Relaxed structures from a DFT study of O on N's site at the threading mixed (a+c) dislocation in AlN (P63mc)

They can include metastable forms and reference structures, such as a clean host or a free molecule. Learned potentials proposed many of the starting structures, and made any amorphous part.

The defect in the dipole's cell (Al336N335O, net moment 1 μB), relaxed in r2SCAN:
672
Lattice="18.421 -18.8895 1.8583 18.7425 18.8895 -2.6399 0 0 9.9566" pbc="T T T"
N 22.893 11.658 -1.543
N 16.694 11.765 -1.455
Al 27.484 7.234 -1.407
N 19.829 11.703 -1.418
Al 25.935 9.855 -1.268
N 21.568 14.379 -1.271
N 15.357 14.558 -1.311
Al 13.484 9.971 -1.169
N 18.495 14.427 -1.225
Al 24.432 7.208 -1.08
Al 26.066 4.577 -1.045
Al 15.105 7.219 -1.007
Al 22.872 9.874 -0.998
Al 24.461 12.522 -1.016
N 20.401 17.104 -0.956
Al 18.254 7.223 -0.887
Al 21.364 7.204 -0.912
Al 16.646 9.937 -0.94
Al 19.783 9.9 -0.889
Al 15.131 12.705 -0.915
N 17.326 17.173 -0.922
Al 27.891 2.021 -0.772
Al 16.831 4.523 -0.803
Al 19.955 4.523 -0.773
Al 23.034 4.52 -0.845
Al 18.302 12.609 -0.779
Al 21.407 12.572 -0.815
Al 24.844 1.847 -0.681
Al 34.487 0.984 -0.614
Al 31.4 1.235 -0.649
Al 18.678 1.823 -0.584
Al 21.765 1.821 -0.609
Al 20.09 15.29 -0.558
Al 17.012 15.35 -0.556
Al 29.568 -0.509 -0.507
Al 26.64 -0.807 -0.405
N 31.871 4.674 -0.293
Al 18.924 18.02 -0.244
Al 9.441 0.455 -0.071
Al 33.411 3.702 -0.078
Al 28.468 -3.467 0.005
N 7.095 4.415 -0.015
Al 6.554 0.78 0.059
Al 3.497 0.869 0.074
Al 13.176 -3.681 0.234
N 28.983 4.638 0.334
N 8.832 7.099 0.293
Al 5.43 3.538 0.392
N 10.399 9.914 0.436
Al 30.278 -6.143 0.487
N 10.375 4.273 0.475
N 27.437 7.248 0.473
N 8.719 -4.669 0.635
Al 8.621 3.436 0.601
N 11.965 7.124 0.643
N 25.896 9.88 0.616
Al 11.765 -6.374 0.71
Al 30.553 3.87 0.742
Al 7.193 6.207 0.696
N 13.52 9.963 0.748
N 7.171 -7.277 0.793
N 26.053 4.557 0.835
N 24.412 7.21 0.806
Al 29.015 6.398 0.89
N 15.123 7.204 0.907
N 22.849 9.889 0.894
N 24.413 12.561 0.871
Al 10.253 -9.022 0.979
Al 10.273 -3.878 1.001
N 32.693 -1.52 0.99
N 13.677 4.417 0.959
N 23.044 4.507 1.048
Al 10.363 6.128 1.034
N 18.266 7.215 1.017
N 21.364 7.202 0.984
Al 27.47 9.005 1.042
N 16.662 9.936 0.967
N 19.779 9.908 1.011
N 15.167 12.71 0.998
N 27.941 1.95 1.114
N 16.853 4.502 1.105
N 19.973 4.509 1.127
N 18.294 12.628 1.124
N 21.376 12.599 1.082
Al 8.743 -6.417 1.205
N 5.825 -4.576 1.171
N 31.424 1.397 1.245
N 24.872 1.821 1.219
Al 11.936 8.982 1.178
N 34.511 1.063 1.291
N 12.502 1.615 1.326
N 15.606 1.767 1.31
N 18.7 1.804 1.319
N 21.789 1.803 1.292
Al 25.98 6.344 1.309
Al 13.524 11.799 1.341
N 20.046 15.326 1.342
Al 32.457 -3.303 1.408
N 29.564 -0.528 1.363
Al 27.621 3.74 1.391
Al 13.555 6.265 1.411
Al 24.407 8.984 1.373
N 16.98 15.374 1.35
N 7.797 -1.969 1.501
N 20.519 -0.906 1.524
N 23.599 -0.9 1.504
N 26.663 -0.838 1.486
Al 12.161 3.444 1.536
Al 22.926 6.305 1.543
Al 15.073 9.034 1.454
Al 22.912 11.652 1.546
N 4.732 -1.835 1.613
N 11.32 -1.33 1.632
N 14.351 -0.993 1.633
N 17.435 -0.916 1.564
Al 24.614 3.63 1.638
Al 16.711 6.322 1.594
Al 19.836 6.315 1.633
Al 18.219 9.018 1.584
Al 21.331 8.99 1.556
Al 16.696 11.734 1.605
N 22.322 -14.388 1.716
N 19.205 -14.339 1.737
Al 7.386 -3.75 1.731
N 19.234 -3.612 1.748
N 22.327 -3.617 1.72
Al 34.308 -0.755 1.669
Al 15.32 3.588 1.713
Al 21.547 3.612 1.748
Al 19.832 11.687 1.661
N 18.881 18.061 1.653
N 25.446 -3.592 1.773
Al 31.325 -0.498 1.792
N 9.415 0.487 1.791
Al 18.448 3.618 1.771
N 33.385 3.791 1.794
Al 21.56 14.356 1.815
Al 15.375 14.47 1.817
N 16.149 -14.272 1.898
N 20.928 -11.687 1.874
N 24.076 -11.738 1.926
N 22.542 -9.021 1.927
N 20.93 -6.317 1.867
N 24.052 -6.323 1.896
N 16.169 -3.632 1.861
N 28.61 -3.469 1.878
N 6.563 0.819 1.949
Al 23.372 0.917 1.929
Al 26.477 0.992 1.87
Al 29.578 1.383 1.923
Al 18.487 14.395 1.857
Al 18.84 -17.976 1.968
N 17.831 -11.645 1.977
N 19.424 -8.992 1.957
N 25.686 -9.031 2.04
N 17.837 -6.307 1.958
Al 4.401 -3.644 1.989
Al 14.127 0.837 2.007
N 3.517 0.899 1.972
Al 17.196 0.901 1.986
Al 20.28 0.908 1.968
N 16.338 -8.979 2.132
N 27.2 -6.264 2.054
N 13.151 -3.757 2.101
Al 33.039 2.012 2.059
Al 20.383 17.076 2.123
Al 20.731 -15.296 2.223
N 14.775 -6.341 2.185
Al 19.013 -1.8 2.202
Al 22.096 -1.799 2.172
Al 25.189 -1.764 2.175
Al 28.294 -1.642 2.16
Al 11.175 0.525 2.176
Al 17.318 17.134 2.155
Al 17.662 -15.257 2.31
N 14.766 -11.609 2.253
Al 15.945 -1.822 2.28
Al 9.488 -1.485 2.334
Al 6.348 -1.017 2.284
Al 3.252 -0.922 2.348
N 5.453 3.573 2.299
Al 22.47 -12.617 2.425
N 30.392 -6.131 2.411
Al 17.734 -4.505 2.449
Al 20.803 -4.507 2.368
Al 23.915 -4.499 2.381
Al 12.899 -1.967 2.395
Al 19.37 -12.58 2.457
Al 20.977 -9.903 2.509
Al 24.098 -9.931 2.546
N 13.264 -8.974 2.451
Al 19.398 -7.199 2.52
Al 22.497 -7.213 2.482
Al 27.096 -4.414 2.496
N 8.638 3.44 2.492
N 30.415 3.715 2.513
Al 16.315 -12.536 2.65
Al 17.896 -9.879 2.62
Al 25.635 -7.197 2.575
N 11.714 -6.343 2.588
N 7.22 6.224 2.605
N 11.724 -11.6 2.672
Al 27.239 -9.948 2.734
Al 16.34 -7.202 2.692
Al 14.716 -4.551 2.652
Al 8.195 1.596 2.651
Al 5.114 1.744 2.663
Al 2.035 1.805 2.674
Al 28.786 -7.117 2.825
N 10.146 -3.66 2.771
Al 31.958 4.614 2.822
N 28.954 6.364 2.771
Al 14.837 -9.855 2.883
N 10.204 -8.998 2.859
N 27.421 8.981 2.926
Al 13.294 -12.485 3.045
Al 13.294 -7.209 3.012
Al 30.538 -4.277 2.983
Al 7.098 4.376 3.047
N 10.418 6.127 2.956
N 8.688 -6.363 3.083
Al 11.704 -4.555 3.104
N 11.973 8.964 3.095
N 32.364 -3.33 3.249
N 25.927 6.31 3.196
Al 11.786 -9.856 3.269
N 27.523 3.665 3.257
N 13.584 6.248 3.322
N 24.369 8.967 3.262
N 13.555 11.794 3.255
N 12.142 3.453 3.429
Al 29.085 4.62 3.449
N 22.887 6.281 3.438
Al 8.803 7.086 3.353
N 15.093 9.026 3.366
N 22.894 11.658 3.436
Al 10.262 -7.25 3.452
N 24.551 3.588 3.53
N 16.708 6.306 3.5
N 19.813 6.297 3.533
N 18.219 9.016 3.488
N 21.312 8.984 3.452
Al 10.37 9.902 3.494
N 16.713 11.746 3.516
N 7.287 -3.664 3.597
N 34.275 -0.727 3.557
N 15.299 3.566 3.62
N 21.501 3.581 3.648
Al 10.417 4.299 3.559
Al 27.483 7.236 3.572
N 19.833 11.7 3.56
N 31.325 -0.524 3.662
N 18.416 3.592 3.675
Al 11.946 7.13 3.703
Al 25.935 9.855 3.71
N 21.567 14.378 3.71
N 15.371 14.492 3.713
Al 8.838 -4.627 3.752
N 23.326 0.878 3.831
N 26.433 0.944 3.774
N 29.54 1.314 3.814
Al 13.495 9.95 3.814
N 18.493 14.422 3.761
N 18.861 -17.94 3.869
Al 7.22 -7.26 3.891
N 4.336 -3.597 3.88
N 14.101 0.802 3.902
N 17.161 0.867 3.886
N 20.238 0.875 3.869
N 33.031 2.055 3.942
Al 26.067 4.576 3.934
Al 24.432 7.208 3.898
Al 13.654 4.458 4.02
Al 15.109 7.211 3.973
Al 16.655 9.924 4.038
Al 22.873 9.873 3.98
Al 24.461 12.522 3.962
N 20.399 17.101 4.025
N 20.748 -15.267 4.126
N 18.973 -1.834 4.101
N 22.06 -1.832 4.073
N 25.16 -1.802 4.077
N 28.265 -1.706 4.065
Al 32.693 -1.607 4.065
N 11.156 0.555 4.051
Al 23.035 4.519 4.133
Al 18.257 7.218 4.092
Al 21.365 7.203 4.067
Al 19.786 9.897 4.09
Al 15.149 12.647 4.074
N 17.321 17.158 4.058
N 17.669 -15.217 4.204
N 15.904 -1.861 4.176
N 9.431 -1.379 4.236
N 6.291 -0.962 4.187
N 3.2 -0.875 4.248
Al 27.894 2.021 4.21
Al 16.833 4.521 4.176
Al 19.956 4.521 4.205
Al 18.305 12.602 4.201
Al 21.408 12.572 4.164
N 22.482 -12.595 4.327
Al 5.841 -4.599 4.269
N 17.692 -4.533 4.343
N 20.774 -4.529 4.267
N 23.9 -4.523 4.287
N 12.88 -2.022 4.273
Al 31.408 1.245 4.339
Al 24.848 1.845 4.297
N 19.369 -12.558 4.353
N 20.971 -9.895 4.408
N 19.373 -7.208 4.416
N 22.487 -7.221 4.386
N 27.088 -4.453 4.416
Al 34.507 1.003 4.373
Al 12.503 1.68 4.397
Al 15.59 1.797 4.385
Al 18.679 1.822 4.395
Al 21.767 1.819 4.369
Al 16.993 15.337 4.432
Al 20.085 15.287 4.424
N 16.299 -12.509 4.536
N 17.874 -9.871 4.512
N 24.107 -9.927 4.453
N 25.643 -7.212 4.488
N 14.654 -4.587 4.536
Al 29.589 -0.511 4.458
N 8.144 1.66 4.542
Al 17.38 -17.024 4.598
N 27.265 -9.962 4.65
N 16.297 -7.215 4.581
Al 7.745 -2.043 4.601
Al 17.42 -0.892 4.641
Al 20.501 -0.888 4.601
Al 23.584 -0.88 4.582
Al 26.664 -0.815 4.568
N 1.992 1.848 4.573
N 5.074 1.791 4.562
N 28.814 -7.156 4.737
Al 4.705 -1.867 4.692
Al 11.291 -1.21 4.728
Al 14.338 -0.95 4.709
N 31.874 4.683 4.687
Al 18.916 18.014 4.733
Al 19.246 -14.367 4.82
Al 22.345 -14.416 4.79
N 14.798 -9.86 4.769
Al 19.224 -3.595 4.826
Al 22.313 -3.599 4.793
Al 25.437 -3.569 4.834
N 13.249 -12.497 4.923
N 13.237 -7.236 4.896
Al 20.924 -6.304 4.945
N 30.327 -4.33 4.873
Al 16.17 -3.606 4.946
Al 9.443 0.455 4.907
Al 33.413 3.711 4.902
Al 16.211 -14.305 4.992
Al 20.944 -11.698 4.952
Al 24.071 -11.749 4.995
Al 19.436 -8.988 5.038
Al 22.537 -9.017 5.001
Al 17.844 -6.294 5.042
Al 24.037 -6.308 4.969
N 11.619 -4.634 4.972
Al 28.629 -3.483 5.02
Al 6.556 0.779 5.037
N 7.095 4.413 4.963
Al 17.868 -11.657 5.064
Al 25.667 -9.03 5.106
Al 27.178 -6.254 5.123
Al 3.501 0.87 5.053
N 11.738 -9.878 5.15
Al 16.367 -8.976 5.221
Al 13.177 -3.681 5.213
Al 14.821 -11.627 5.346
N 10.203 -7.28 5.332
Al 14.796 -6.32 5.279
N 28.972 4.647 5.31
N 8.831 7.094 5.27
Al 5.431 3.538 5.37
N 10.394 9.901 5.409
Al 13.308 -8.985 5.546
Al 30.341 -6.154 5.455
N 10.375 4.271 5.453
N 27.434 7.252 5.452
N 8.719 -4.668 5.613
Al 8.621 3.434 5.579
N 11.963 7.119 5.621
N 25.894 9.882 5.595
Al 11.765 -6.374 5.688
Al 30.546 3.894 5.714
Al 7.192 6.205 5.674
N 13.515 9.952 5.733
Al 11.783 -11.624 5.771
N 7.171 -7.277 5.771
N 26.052 4.556 5.814
N 24.412 7.211 5.785
N 24.41 12.562 5.85
N 13.677 4.416 5.937
Al 29.012 6.404 5.87
N 15.124 7.202 5.887
N 16.662 9.933 5.947
N 22.848 9.89 5.872
Al 10.253 -9.021 5.957
Al 10.272 -3.877 5.979
N 32.67 -1.572 5.964
N 23.044 4.507 6.026
Al 10.361 6.126 6.012
N 18.267 7.215 5.996
N 21.363 7.203 5.963
Al 27.468 9.008 6.021
N 19.777 9.909 5.99
N 15.149 12.671 5.98
N 5.825 -4.576 6.15
Al 32.314 -3.392 6.134
N 27.942 1.947 6.095
N 16.853 4.501 6.084
N 19.973 4.509 6.106
N 18.283 12.625 6.104
N 21.371 12.6 6.06
Al 8.743 -6.416 6.183
N 31.434 1.362 6.237
N 24.873 1.82 6.197
Al 11.931 8.975 6.158
N 29.566 -0.553 6.334
N 34.51 1.039 6.277
N 12.502 1.615 6.305
N 15.606 1.767 6.289
N 18.701 1.804 6.297
N 21.79 1.803 6.27
Al 25.979 6.344 6.288
Al 13.498 11.794 6.315
N 20.02 15.324 6.322
N 16.905 15.362 6.326
Al 27.621 3.739 6.371
Al 13.554 6.264 6.389
Al 15.07 9.033 6.433
Al 24.406 8.985 6.351
N 17.34 -16.983 6.496
N 7.797 -1.969 6.48
N 17.436 -0.915 6.542
N 20.519 -0.906 6.502
N 23.6 -0.9 6.481
N 26.667 -0.847 6.465
Al 12.16 3.443 6.515
Al 22.926 6.305 6.522
Al 21.329 8.991 6.535
Al 22.909 11.653 6.525
N 4.732 -1.835 6.592
N 11.32 -1.33 6.611
N 14.351 -0.993 6.611
Al 34.285 -0.79 6.642
Al 24.614 3.629 6.616
Al 16.711 6.321 6.573
Al 19.836 6.315 6.612
Al 18.217 9.019 6.563
Al 16.686 11.733 6.592
Al 19.826 11.69 6.639
N 18.858 18.054 6.63
N 22.323 -14.388 6.694
N 19.208 -14.336 6.716
Al 7.386 -3.75 6.71
N 19.235 -3.612 6.725
N 22.328 -3.617 6.696
N 25.449 -3.595 6.74
Al 15.32 3.587 6.691
Al 18.449 3.617 6.75
Al 21.547 3.612 6.727
Al 15.235 14.463 6.715
N 20.93 -6.316 6.845
N 16.169 -3.632 6.839
Al 31.323 -0.523 6.776
N 9.415 0.486 6.769
Al 26.476 0.988 6.846
N 33.387 3.782 6.772
Al 18.445 14.396 6.829
Al 21.545 14.358 6.792
Al 18.849 -17.972 6.947
N 16.152 -14.267 6.877
N 20.929 -11.686 6.852
N 24.075 -11.739 6.904
N 19.425 -8.991 6.935
N 22.541 -9.021 6.905
N 17.837 -6.307 6.936
N 24.051 -6.324 6.874
N 28.629 -3.496 6.935
N 6.563 0.819 6.927
Al 20.28 0.908 6.946
Al 23.372 0.917 6.907
Al 29.582 1.371 6.894
N 17.833 -11.643 6.956
N 25.684 -9.035 7.017
N 27.197 -6.275 7.033
Al 4.4 -3.644 6.968
Al 14.127 0.837 6.985
N 3.517 0.898 6.951
Al 17.196 0.901 6.964
Al 33.041 2 7.033
N 16.339 -8.978 7.111
N 13.151 -3.757 7.079
Al 22.095 -1.799 7.149
Al 25.185 -1.766 7.149
Al 28.285 -1.641 7.146
Al 17.287 17.124 7.129
Al 20.368 17.076 7.099
Al 20.733 -15.294 7.202
N 14.767 -11.605 7.231
N 14.775 -6.34 7.163
Al 19.013 -1.8 7.18
Al 11.175 0.525 7.155
Al 17.666 -15.251 7.29
Al 20.802 -4.506 7.345
Al 15.945 -1.822 7.258
Al 9.488 -1.486 7.313
Al 6.348 -1.017 7.263
Al 3.25 -0.923 7.327
N 5.453 3.572 7.277
Al 19.371 -12.579 7.435
Al 22.47 -12.617 7.403
N 13.264 -8.973 7.429
N 30.38 -6.181 7.364
Al 17.734 -4.504 7.427
Al 23.91 -4.5 7.354
Al 12.899 -1.967 7.373
Al 20.977 -9.903 7.487
Al 24.096 -9.934 7.524
Al 19.398 -7.199 7.498
Al 22.495 -7.213 7.461
Al 27.054 -4.43 7.472
N 8.637 3.44 7.47
N 30.415 3.709 7.481
Al 16.316 -12.533 7.628
Al 17.896 -9.878 7.599
Al 25.629 -7.204 7.553
N 11.713 -6.343 7.567
Al 14.716 -4.551 7.631
Al 8.195 1.596 7.63
Al 5.114 1.743 7.641
N 7.218 6.222 7.583
N 11.723 -11.598 7.651
Al 27.235 -9.955 7.711
Al 16.341 -7.201 7.67
N 10.145 -3.66 7.75
Al 2.033 1.803 7.652
N 10.203 -8.996 7.838
Al 28.776 -7.142 7.798
Al 30.264 -4.339 7.839
Al 31.96 4.606 7.798
N 28.956 6.361 7.75
Al 14.838 -9.853 7.861
N 10.417 6.128 7.935
N 27.422 8.98 7.905
Al 13.295 -12.478 8.025
Al 13.294 -7.208 7.99
N 32.073 -3.494 8.009
Al 7.098 4.375 8.026
N 8.687 -6.362 8.062
Al 11.703 -4.554 8.082
N 11.967 8.968 8.076
Al 11.786 -9.854 8.247
N 27.524 3.666 8.237
N 25.927 6.311 8.174
N 24.369 8.967 8.24
N 13.511 11.843 8.233
N 13.582 6.251 8.3
Al 8.801 7.083 8.332
N 15.084 9.041 8.344
Al 10.261 -7.249 8.431
N 12.142 3.454 8.407
Al 29.09 4.615 8.429
N 22.886 6.282 8.417
N 21.31 8.986 8.431
N 34.219 -0.774 8.529
N 24.55 3.589 8.508
Al 10.417 4.299 8.538
N 16.705 6.311 8.478
N 19.811 6.3 8.512
N 18.213 9.023 8.467
Al 10.359 9.897 8.477
N 7.284 -3.664 8.576
N 31.294 -0.551 8.649
N 15.299 3.567 8.598
N 21.5 3.582 8.626
Al 8.836 -4.626 8.731
N 26.427 0.945 8.749
N 18.414 3.593 8.654
Al 11.946 7.133 8.682
N 18.861 -17.945 8.848
N 20.236 0.875 8.847
N 23.322 0.88 8.808
N 29.532 1.305 8.782
Al 7.218 -7.258 8.869
N 4.327 -3.597 8.859
N 14.1 0.802 8.881
N 17.16 0.868 8.864
N 33.022 2.044 8.912
N 28.24 -1.702 9.047
Al 32.623 -1.672 9.041
N 11.155 0.555 9.03
Al 13.654 4.46 8.998
N 20.748 -15.269 9.104
N 18.97 -1.834 9.079
N 22.052 -1.832 9.05
N 25.144 -1.802 9.052
N 17.668 -15.223 9.185
Al 5.835 -4.597 9.247
N 20.764 -4.53 9.245
N 15.902 -1.861 9.154
N 9.429 -1.379 9.214
N 6.287 -0.962 9.165
N 3.19 -0.877 9.227
N 19.368 -12.561 9.331
N 22.481 -12.596 9.306
N 17.688 -4.534 9.321
N 23.87 -4.526 9.26
N 12.879 -2.022 9.252
N 20.969 -9.897 9.387
N 24.103 -9.931 9.431
N 19.37 -7.21 9.394
N 22.48 -7.224 9.364
N 26.985 -4.466 9.377
Al 12.503 1.681 9.375
Al 15.589 1.798 9.363
N 16.298 -12.512 9.514
N 17.873 -9.872 9.491
N 25.626 -7.222 9.464
N 14.653 -4.587 9.515
N 8.143 1.66 9.52
N 5.071 1.791 9.54
Al 17.377 -17.033 9.576
N 27.259 -9.967 9.628
N 16.296 -7.216 9.559
O 29.865 -4.538 9.568
Al 7.743 -2.043 9.579
Al 17.418 -0.891 9.62
Al 20.496 -0.887 9.58
Al 23.574 -0.878 9.561
N 1.986 1.845 9.551
N 14.797 -9.862 9.747
N 28.786 -7.174 9.719
Al 4.699 -1.867 9.669
Al 11.29 -1.21 9.706
Al 14.337 -0.95 9.687
Al 19.245 -14.37 9.798
Al 22.344 -14.417 9.768
Al 19.218 -3.595 9.805
Al 22.297 -3.599 9.773
Al 25.386 -3.568 9.823
N 13.249 -12.502 9.902
Al 20.943 -11.699 9.93
N 13.236 -7.237 9.874
Al 20.92 -6.305 9.923
Al 24.027 -6.31 9.946
Al 16.168 -3.606 9.925
Al 16.211 -14.309 9.969
Al 24.069 -11.751 9.974
Al 17.867 -11.658 10.043
Al 19.435 -8.99 10.017
Al 22.535 -9.02 9.979
Al 17.842 -6.295 10.02
N 11.619 -4.634 9.95
N 11.738 -9.879 10.129
Al 25.661 -9.035 10.086
Al 27.15 -6.258 10.098
Al 16.366 -8.977 10.2
Al 14.821 -11.629 10.326
N 10.203 -7.281 10.31
Al 14.796 -6.321 10.257
Al 13.308 -8.986 10.524
Al 11.784 -11.626 10.75
N 17.328 -16.996 11.472
